Relaxed structures from a DFT study of gaseous Si(SH)3; name: tris(sulfanyl)silicon

They can include metastable forms and fragments. An ion may have rearranged or come apart. Learned potentials proposed many of the starting structures.

The neutral form of Si(SH)3 (3 H, 3 S and 1 Si atoms, doublet), relaxed in ωB97X-D3(BJ):
7
pbc="F F F"
Si 0.016 0.244 0.221
S -1.865 0.245 -0.775
H -1.804 1.546 -1.094
S 0.264 -1.65 1.158
H -0.673 -1.419 2.09
S 1.539 0.453 -1.251
H 2.524 0.582 -0.35

The cation of Si(SH)3 (3 H, 3 S and 1 Si atoms, charge +1, singlet), relaxed in ωB97X-D3(BJ):
7
pbc="F F F"
Si -0.001 0.004 0.003
S -1.933 -0.082 -0.659
H -1.679 0.677 -1.742
S 0.535 -0.968 1.719
H -0.706 -1.443 1.932
S 1.396 1.057 -1.056
H 2.389 0.756 -0.198

The anion of Si(SH)3 (3 H, 3 S and 1 Si atoms, charge -1, singlet), relaxed in ωB97X-D3(BJ):
7
pbc="F F F"
Si 0.556 -0.599 -0.969
S -0.736 -2.034 0.147
H -1.201 -1.209 1.099
S -1.036 0.986 -0.99
H -0.241 1.958 -1.457
S 1.82 0.244 0.677
H 0.839 0.654 1.494
